Relaxed surfaces of CuS (P63/mmc)

Miller indices refer to the conventional cell with roughly a = 3.8 Å, c = 16.4 Å. A slab's termination, or an adsorbate's site, needn't be the most stable one. Unless it was free, the lattice is the bulk crystal's, which may come from another functional.

A (0001) slab (6 Cu and 6 S atoms), relaxed in RPBE with the first 8 atoms held:
12
Lattice="3.8539 0 0 -1.9269 3.3375 0 0 0 28.4763" pbc="T T F"
Cu 0 2.225 6.214
S 0 0 6.452
S 0 0 8.656
Cu 1.927 1.113 9.395
S 1.927 1.113 11.79
Cu 0 2.225 11.79
Cu 1.927 1.113 14.186
S 0 0 14.908
S 0 0 17.031
Cu 0 2.225 17.841
Cu 1.927 1.113 20.234
S 0 2.225 20.153

A (0001) slab with O added as an adsorbate (18 Cu, 1 O and 18 S atoms), relaxed in RPBE with the first 27 atoms held:
37
Lattice="0 6.6751 0 -5.7808 3.3375 0 0 0 28.4763" pbc="T T F"
Cu -1.927 1.113 5.74
Cu -3.854 4.45 5.74
Cu 0 4.45 5.74
S -3.854 2.225 5.816
S 0 2.225 5.816
S -1.927 5.563 5.816
Cu -3.854 2.225 8.128
Cu 0 2.225 8.128
Cu -1.927 5.563 8.128
S 0 0 8.938
S -1.927 3.338 8.938
S -3.854 6.675 8.938
S 0 0 11.068
S -1.927 3.338 11.068
S -3.854 6.675 11.068
Cu -1.927 1.113 11.79
Cu -3.854 4.45 11.79
Cu 0 4.45 11.79
S -1.927 1.113 14.186
Cu -3.854 2.225 14.186
Cu 0 2.225 14.186
S -3.854 4.45 14.186
S 0 4.45 14.186
Cu -1.927 5.563 14.186
Cu -1.927 1.113 16.582
Cu -3.854 4.45 16.582
Cu 0 4.45 16.582
S -1.938 3.345 17.271
S -3.838 6.682 17.269
S -5.778 3.394 17.464
Cu -5.766 4.962 19.296
S -1.896 3.171 19.407
S -3.865 6.512 19.406
Cu -1.825 5.448 19.806
Cu -3.929 8.786 19.819
S -5.768 9.789 20.636
O -5.779 3.405 22.131

A (0001) slab with O added as an adsorbate (18 Cu, 1 O and 18 S atoms), relaxed in RPBE with the first 27 atoms held:
37
Lattice="0 6.6751 0 -5.7808 3.3375 0 0 0 28.4763" pbc="T T F"
Cu -1.927 1.113 5.74
Cu -3.854 4.45 5.74
Cu 0 4.45 5.74
S -3.854 2.225 5.816
S 0 2.225 5.816
S -1.927 5.563 5.816
Cu -3.854 2.225 8.128
Cu 0 2.225 8.128
Cu -1.927 5.563 8.128
S 0 0 8.938
S -1.927 3.338 8.938
S -3.854 6.675 8.938
S 0 0 11.068
S -1.927 3.338 11.068
S -3.854 6.675 11.068
Cu -1.927 1.113 11.79
Cu -3.854 4.45 11.79
Cu 0 4.45 11.79
S -1.927 1.113 14.186
Cu -3.854 2.225 14.186
Cu 0 2.225 14.186
S -3.854 4.45 14.186
S 0 4.45 14.186
Cu -1.927 5.563 14.186
Cu -1.927 1.113 16.582
Cu -3.854 4.45 16.582
Cu 0 4.45 16.582
S -1.847 3.291 17.355
S -0.08 6.629 17.355
S -3.854 6.768 17.355
S -1.584 3.139 19.477
S -0.344 6.477 19.477
S -3.854 7.072 19.477
Cu -3.854 2.6 19.92
Cu -5.457 5.375 19.92
Cu -2.252 5.375 19.92
O -3.854 4.45 20.502

A (0001) slab (18 Cu and 18 S atoms), relaxed in RPBE with the first 27 atoms held:
36
Lattice="0 6.6751 0 -5.7808 3.3375 0 0 0 28.4763" pbc="T T F"
Cu -1.927 1.113 5.74
Cu -3.854 4.45 5.74
Cu 0 4.45 5.74
S -3.854 2.225 5.816
S 0 2.225 5.816
S -1.927 5.563 5.816
Cu -3.854 2.225 8.128
Cu 0 2.225 8.128
Cu -1.927 5.563 8.128
S 0 0 8.938
S -1.927 3.338 8.938
S -3.854 6.675 8.938
S 0 0 11.068
S -1.927 3.338 11.068
S -3.854 6.675 11.068
Cu -1.927 1.113 11.79
Cu -3.854 4.45 11.79
Cu 0 4.45 11.79
S -1.927 1.113 14.186
Cu -3.854 2.225 14.186
Cu 0 2.225 14.186
S -3.854 4.45 14.186
S 0 4.45 14.186
Cu -1.927 5.563 14.186
Cu -1.927 1.113 16.582
Cu -3.854 4.45 16.582
Cu 0 4.45 16.582
S 0 0.077 17.307
S -1.944 3.326 17.284
S -3.835 6.663 17.287
Cu -0.009 1.381 19.361
S -1.92 3.045 19.396
S -3.848 6.384 19.397
Cu -1.815 5.337 19.904
Cu -3.955 8.674 19.907
S -5.775 9.631 20.733
